Relaxed point defects in Zr3AuN (Cmcm)

Each is one defect in a periodic cell, named by the atoms that it adds and removes. Nearby atoms may have rearranged, and its site needn't be the most stable one. Unless it was free, the lattice is the bulk crystal's, which may come from another functional.

One N vacancy (Au12N11Zr36), relaxed in r2SCAN:
59
Lattice="-10.1146 0 0 5.0573 5.767 9.0314 0 23.0681 18.0628" pbc="T T T"
N -6.73 0 0
N -3.384 0 0
Au -5.057 2.884 2.261
Zr -6.748 4.331 4.064
Zr -3.366 4.331 4.064
Zr 0 4.325 4.076
Zr -5.057 5.183 6.694
Zr -1.703 5.221 6.773
Zr 1.703 5.221 6.773
Au -8.432 8.631 6.775
Au -5.057 8.606 6.792
Au -1.682 8.631 6.775
Zr -6.788 7.24 8.592
Zr -3.327 7.24 8.592
Zr 0 7.211 8.601
N -6.742 11.534 9.031
N -3.373 11.534 9.031
N 0 11.534 9.031
Zr -5.057 10.088 9.471
Zr -1.688 10.09 9.469
Zr 1.688 10.09 9.469
Au -3.363 8.665 11.294
Au 3.363 8.665 11.294
Zr -6.737 12.099 11.282
Zr -3.377 12.099 11.282
Zr 0 12.097 11.278
Zr -6.748 15.847 13.131
Zr -3.367 15.847 13.131
Zr 0 15.858 13.116
N -3.374 11.538 13.542
N 0 11.547 13.517
N 3.374 11.538 13.542
N -8.432 17.297 13.553
N -5.057 17.288 13.578
N -1.683 17.297 13.553
Zr -5.057 12.977 13.978
Zr -1.691 12.988 13.963
Zr 1.691 12.988 13.963
Zr -5.057 16.738 15.817
Zr -1.68 16.736 15.812
Zr 1.68 16.736 15.812
Au -8.42 20.17 15.8
Au -1.695 20.17 15.8
Zr -6.746 18.745 17.625
Zr -3.369 18.745 17.625
Zr 0 18.747 17.623
Zr -5.057 21.624 18.493
Zr -1.731 21.595 18.502
Zr 1.731 21.595 18.502
Au -3.375 20.204 20.319
Au 0 20.229 20.302
Au 3.375 20.204 20.319
Zr -6.761 23.614 20.321
Zr -3.354 23.614 20.321
Zr 0 23.652 20.4
Zr -5.057 24.51 23.018
Zr -1.691 24.504 23.03
Zr 1.691 24.504 23.03
Au 0 25.951 24.833
